Relaxed structures from a DFT study of one Kr atom in amorphous Si2N2O

They can include metastable forms, forms that only their symmetry keeps from distorting, and reference structures, such as a clean host or a free molecule. Many lattices were held, and may come from another functional. Learned potentials proposed many of the starting structures, and made any amorphous part.

A cell of the film with one added Kr (1 Kr, 44 N, 22 O and 44 Si atoms), relaxed in r2SCAN+rVV10:
111
Lattice="11.3373 0.2535 -0.1666 0.2492 10.9846 -0.1479 -0.1631 -0.1485 10.6137" pbc="T T T"
Si 9.516 6.406 0.106
N 3.444 2.302 0.205
N 6.631 4.735 0.217
O 6.669 9.063 0.218
N 3.693 10.608 0.25
Si 7.11 1.431 0.346
Si 10.747 4.358 0.341
N 10.917 9.672 0.272
Si 0.144 1.751 0.705
N 8.386 0.286 0.854
N 11.034 5.911 0.918
N 4.194 8.08 0.944
N 1 0.548 1.448
O 8.645 6.824 1.382
Si 2.992 5.066 1.468
Si 5.711 8.762 1.495
N 10.735 3.144 1.562
Si 6.159 4.058 1.633
Si 0.587 9.958 1.645
Si 2.826 10.972 1.627
N 6.389 2.248 1.663
Si 3.502 2.729 1.892
N 4.444 4.2 2.015
N 2.032 3.657 2.062
N 2.205 6.443 2.202
N 2.133 9.406 2.172
Si 3.076 7.935 2.289
Si 8.919 10.809 2.346
O 6.415 7.586 2.355
Si 0.485 6.148 2.524
Si 8.006 7.562 2.632
N 3.474 1.187 2.656
N 5.648 9.969 2.734
Si 0.571 3.346 2.927
O 11.25 7.844 2.881
N 8.765 9.132 2.854
N 10.781 10.628 2.87
Si 6.919 2.288 3.298
N 7.075 4.035 3.274
N 8.203 1.095 3.538
Si 10.329 8.99 3.548
Si 4.685 0.441 3.589
N 0.111 4.841 3.667
O 4.024 7.911 3.653
O 0.619 1.978 3.813
N 8.169 6.688 4.067
Si 5.093 9.05 4.189
Si -0.05 0.583 4.31
N 5.646 1.641 4.317
Si 7.691 5.045 4.531
N 4.153 10.432 4.59
O 1.405 10.684 4.747
Kr 3.316 4.826 5.138
Si 10.76 5.046 5.105
O 10.457 8.989 5.134
Si 8.486 1.171 5.269
N 10.202 1.32 5.37
N 9.128 4.552 5.44
N 6.339 8.627 5.378
Si 7.428 7.278 5.518
Si 2.814 10.848 5.506
O 11.048 6.507 5.726
N 7.596 2.593 5.809
N 6.665 5.742 5.857
Si 6.169 1.633 5.983
O 0.287 3.564 5.978
N 7.327 0.223 6.13
O 2.728 1.43 6.119
Si 10.948 2.479 6.415
Si 10.392 7.865 6.357
Si 6.785 9.848 6.6
N 8.686 7.694 6.678
Si 8.445 3.677 6.847
O 2.835 9.783 6.752
O 5.358 10.584 6.889
O 5.06 2.286 6.976
Si 3.49 2.035 7.447
Si 6.295 5.473 7.546
N 9.785 2.938 7.609
O 0.528 1.453 7.724
N 11.324 8.283 7.694
Si 4.037 10.188 7.759
O 4.741 5.312 8.025
N 7.367 4.243 8.057
O 2.264 6.209 8.056
N 7.244 9.342 8.189
N 2.827 3.398 8.259
Si 8.029 7.806 8.289
O 6.757 6.804 8.356
N 3.403 0.737 8.564
Si 3.273 5.054 8.636
Si 10.826 2.213 8.733
Si 1.326 7.369 8.689
O 9.663 9.899 8.794
N 4.661 9.141 8.933
O 2.262 8.559 9.3
Si 10.566 8.503 9.36
N 9.172 7.458 9.514
Si 6.192 9.743 9.457
Si 7.589 3.953 9.792
O 7.696 2.301 9.935
Si 2.295 3.218 9.897
N 10.303 1.203 9.962
O 0.438 7.126 10.025
N 5.726 0.417 10.108
Si 4.007 0.771 10.148
N 0.504 2.901 10.095
N 9.174 4.622 10.13
Si 3.543 8.891 10.194
Si 9.734 10.733 10.166
N 2.758 4.836 10.328

A cell of the film with one added Kr (1 Kr, 44 N, 22 O and 44 Si atoms), relaxed in r2SCAN+rVV10:
111
Lattice="11.3373 0.2535 -0.1666 0.2492 10.9846 -0.1479 -0.1631 -0.1485 10.6137" pbc="T T T"
Si 9.504 6.395 0.12
N 3.462 2.318 0.213
N 6.568 4.715 0.201
O 6.668 9.062 0.222
N 10.881 9.667 0.294
N 3.742 10.631 0.29
Si 7.101 1.426 0.353
Si 10.716 4.33 0.364
Si 0.141 1.728 0.7
N 8.367 0.276 0.855
N 11.048 5.904 0.88
N 4.18 8.083 0.933
N 1.004 0.529 1.434
O 8.644 6.832 1.39
Si 2.987 5.06 1.49
Si 5.701 8.762 1.493
N 10.726 3.112 1.569
Si 6.14 4.052 1.64
Si 0.583 9.949 1.638
Si 2.826 10.972 1.64
N 6.372 2.242 1.668
Si 3.499 2.726 1.907
N 2.026 3.648 2.068
N 4.432 4.201 2.056
N 2.202 6.437 2.217
N 2.13 9.4 2.17
O 6.405 7.581 2.348
Si 3.071 7.931 2.29
Si 8.91 10.801 2.343
Si 0.48 6.14 2.506
Si 7.993 7.563 2.638
N 3.458 1.189 2.678
N 5.642 9.963 2.737
Si 0.569 3.322 2.923
O 11.232 7.833 2.861
N 8.754 9.129 2.858
N 10.779 10.619 2.858
Si 6.912 2.285 3.303
N 7.074 4.032 3.269
N 8.189 1.083 3.532
Si 10.325 8.987 3.534
Si 4.679 0.436 3.592
N 0.099 4.824 3.635
O 4.024 7.908 3.651
O 0.626 1.948 3.797
N 8.161 6.683 4.066
Si 5.091 9.045 4.193
Si -0.05 0.559 4.297
N 5.637 1.636 4.317
Si 7.679 5.041 4.534
N 4.155 10.428 4.598
O 1.41 10.678 4.748
Si 10.734 5.042 5.059
O 10.46 9.024 5.121
Si 8.475 1.152 5.259
N 10.192 1.282 5.347
N 9.115 4.547 5.447
N 6.341 8.623 5.383
Si 7.436 7.276 5.522
Si 2.816 10.856 5.51
O 11.025 6.549 5.593
N 7.582 2.584 5.78
O 0.244 3.517 5.905
N 6.665 5.743 5.861
Si 6.158 1.625 5.979
N 7.318 0.219 6.134
O 2.734 1.439 6.124
Si 10.412 7.886 6.326
Si 10.929 2.437 6.39
Si 6.779 9.844 6.607
N 8.709 7.693 6.674
Si 8.435 3.636 6.84
O 2.834 9.796 6.758
O 5.355 10.585 6.902
O 5.059 2.292 6.976
Si 3.489 2.053 7.455
Si 6.32 5.465 7.547
N 9.737 2.811 7.585
O 0.538 1.449 7.703
N 11.353 8.293 7.673
Si 4.029 10.198 7.773
O 4.776 5.274 8.021
N 7.384 4.228 8.06
Kr 11.201 5.295 8.148
O 2.459 6.393 8.146
N 7.252 9.331 8.191
N 2.831 3.434 8.261
Si 8.059 7.804 8.288
O 6.795 6.789 8.363
N 3.401 0.754 8.577
Si 10.82 2.157 8.721
Si 3.316 5.092 8.675
Si 1.402 7.508 8.691
O 9.669 9.884 8.794
N 4.667 9.145 8.939
O 2.244 8.776 9.281
Si 10.593 8.514 9.37
N 9.214 7.439 9.51
Si 6.199 9.739 9.456
Si 7.556 3.937 9.804
O 7.688 2.293 9.945
Si 2.297 3.219 9.902
N 10.29 1.176 9.966
N 5.734 0.417 10.096
N 0.509 2.843 10.11
O 0.541 7.256 10.052
Si 4.023 0.788 10.157
N 9.116 4.598 10.211
Si 3.549 8.936 10.204
Si 9.712 10.718 10.173
N 2.755 4.837 10.347

A cell of the film with one added Kr (1 Kr, 44 N, 22 O and 44 Si atoms), relaxed in r2SCAN+rVV10:
111
Lattice="11.3373 0.2535 -0.1666 0.2492 10.9846 -0.1479 -0.1631 -0.1485 10.6137" pbc="T T T"
Si 9.526 6.427 0.137
N 3.453 2.324 0.235
N 6.643 4.758 0.248
O 6.679 9.085 0.25
N 10.928 9.693 0.303
N 3.703 10.629 0.281
Si 7.121 1.453 0.377
Si 10.758 4.38 0.373
Si 0.154 1.773 0.736
N 8.397 0.307 0.884
N 11.044 5.933 0.95
N 4.205 8.101 0.975
O 8.655 6.846 1.413
N 1.01 0.57 1.48
Si 3.003 5.088 1.497
Si 5.722 8.783 1.527
N 10.747 3.166 1.593
N 6.4 2.27 1.694
Si 6.171 4.079 1.664
Si 0.597 9.979 1.676
Si 2.836 10.994 1.658
Si 3.513 2.75 1.922
N 4.455 4.222 2.042
N 2.043 3.679 2.092
N 2.217 6.464 2.234
N 2.144 9.427 2.203
Si 3.086 7.957 2.321
O 6.425 7.607 2.387
Si 8.93 10.831 2.377
Si 0.496 6.17 2.556
N 3.485 1.209 2.686
Si 8.016 7.583 2.663
N 5.658 9.99 2.766
O 11.26 7.866 2.913
N 8.776 9.154 2.885
N 10.792 10.65 2.901
Si 0.583 3.368 2.958
Si 6.929 2.31 3.329
N 7.085 4.058 3.305
Si 4.696 0.463 3.62
N 8.213 1.117 3.569
Si 10.34 9.012 3.579
N 0.125 4.862 3.7
O 4.034 7.933 3.686
O 0.631 2 3.845
N 8.181 6.71 4.098
Si 5.103 9.071 4.221
Si -0.04 0.605 4.341
N 5.657 1.663 4.348
Si 7.702 5.068 4.562
N 4.163 10.454 4.621
O 1.415 10.706 4.778
Si 10.771 5.068 5.137
Kr 3.385 4.789 5.157
O 10.467 9.012 5.166
Si 8.496 1.193 5.3
N 10.213 1.342 5.401
N 6.35 8.649 5.409
N 9.139 4.574 5.471
Si 7.44 7.3 5.549
Si 2.824 10.869 5.537
N 7.606 2.615 5.84
O 11.058 6.529 5.757
N 6.677 5.765 5.889
Si 6.179 1.655 6.014
O 0.299 3.586 6.01
N 7.338 0.245 6.161
O 2.738 1.451 6.15
Si 10.96 2.501 6.446
Si 10.403 7.888 6.388
Si 6.796 9.871 6.632
N 8.697 7.716 6.709
O 2.845 9.804 6.783
Si 8.456 3.699 6.877
O 5.368 10.605 6.92
O 5.071 2.305 7.009
Si 3.5 2.055 7.479
N 9.796 2.959 7.64
Si 6.307 5.495 7.577
N 11.336 8.305 7.725
O 0.539 1.475 7.755
Si 4.047 10.209 7.79
N 7.378 4.265 8.089
O 4.753 5.333 8.057
O 2.276 6.231 8.084
N 7.254 9.364 8.22
N 2.837 3.419 8.289
Si 8.04 7.828 8.32
O 6.768 6.826 8.388
N 3.413 0.758 8.595
Si 3.283 5.075 8.665
Si 1.337 7.389 8.719
Si 10.837 2.235 8.764
O 9.674 9.92 8.825
N 4.671 9.163 8.965
O 2.272 8.579 9.332
Si 10.577 8.523 9.391
N 9.183 7.479 9.545
Si 6.202 9.764 9.488
Si 7.6 3.975 9.823
Si 2.305 3.24 9.927
N 10.314 1.224 9.994
O 7.706 2.323 9.966
N 5.736 0.439 10.139
N 0.514 2.923 10.127
O 0.449 7.145 10.054
Si 4.017 0.792 10.178
N 9.186 4.644 10.162
Si 3.553 8.912 10.225
Si 9.745 10.754 10.197
N 2.767 4.859 10.357

A cell of the film with one added Kr (1 Kr, 44 N, 22 O and 44 Si atoms), relaxed in r2SCAN+rVV10:
111
Lattice="11.3373 0.2535 -0.1666 0.2492 10.9846 -0.1479 -0.1631 -0.1485 10.6137" pbc="T T T"
Si 9.512 6.393 0.058
N 3.457 2.355 0.182
N 10.91 9.667 0.248
N 3.609 10.704 0.235
Si 7.111 1.424 0.333
Si 10.784 4.374 0.309
N 6.864 4.559 0.315
O 6.644 9.153 0.261
Si 0.117 1.76 0.692
N 8.384 0.283 0.848
N 11.018 5.925 0.916
N 4.143 8.335 1.09
O 8.593 6.821 1.302
Si 2.99 5.09 1.432
N 0.956 0.572 1.462
N 10.739 3.174 1.542
Si 5.707 8.885 1.565
Si 0.552 9.976 1.638
N 6.37 2.18 1.684
Si 6.205 3.983 1.671
Si 2.535 0.031 1.799
Si 3.51 2.756 1.873
N 4.469 4.225 1.974
N 2.044 3.685 2.057
N 2.219 6.479 2.184
N 2.078 9.458 2.226
O 6.401 7.642 2.347
Si 8.909 10.798 2.338
Si 3.044 8.006 2.361
Si 0.495 6.162 2.509
Si 8 7.559 2.579
N 3.458 1.224 2.666
N 8.768 9.117 2.821
N 5.696 10.041 2.817
Si 0.578 3.36 2.911
O 11.256 7.853 2.867
N 10.754 10.636 2.859
Si 6.922 2.244 3.313
N 7.108 3.983 3.264
Si 10.324 8.99 3.529
Si 4.661 0.484 3.623
N 8.193 1.06 3.553
N 0.14 4.855 3.66
O 4.001 7.949 3.717
O 0.603 1.991 3.8
N 8.19 6.679 4.007
Si 11.27 0.846 4.126
Si 5.084 9.083 4.228
N 5.634 1.669 4.344
Si 7.733 5.03 4.472
N 4.124 10.458 4.605
O 1.378 10.696 4.751
Si 10.788 5.053 5.094
O 10.471 9.003 5.111
Si 8.486 1.153 5.28
N 10.198 1.329 5.361
N 9.156 4.545 5.407
N 6.337 8.617 5.382
Si 7.436 7.265 5.467
Si 2.78 10.86 5.515
N 6.684 5.701 5.745
O 11.06 6.515 5.721
N 7.61 2.582 5.805
Si 6.174 1.642 5.996
O 0.314 3.57 5.97
N 7.315 0.22 6.15
O 2.708 1.449 6.1
Si 10.405 7.882 6.333
Si 10.962 2.485 6.398
N 8.694 7.711 6.623
Si 6.771 9.838 6.606
Si 8.466 3.679 6.815
O 2.806 9.802 6.768
O 5.339 10.567 6.89
O 5.055 2.286 6.981
Si 3.476 2.045 7.424
Si 6.271 5.406 7.397
N 9.8 2.948 7.59
O 0.527 1.441 7.707
O 4.676 5.188 7.724
N 11.327 8.315 7.675
Si 4.016 10.208 7.767
N 7.368 4.235 8.023
O 2.269 6.246 8.006
O 6.737 6.792 8.118
N 2.782 3.397 8.217
Si 8.01 7.792 8.22
N 7.211 9.322 8.197
N 3.387 0.764 8.549
Si 3.249 5.047 8.536
Si 10.826 2.205 8.714
Si 1.315 7.375 8.682
O 9.632 9.899 8.779
N 4.622 9.191 8.974
Si 10.534 8.499 9.327
O 2.24 8.533 9.368
N 9.135 7.442 9.461
Si 6.17 9.772 9.462
Si 7.682 3.877 9.745
N 10.298 1.197 9.943
O 7.734 2.221 9.867
Si 2.273 3.225 9.865
N 9.247 4.614 10.036
O 0.385 7.091 9.98
N 5.706 0.449 10.086
Si 3.99 0.813 10.132
N 0.5 2.89 10.078
Si 9.722 10.732 10.149
Kr 5.135 6.366 10.208
Si 3.498 8.977 10.243
N 2.688 4.841 10.276
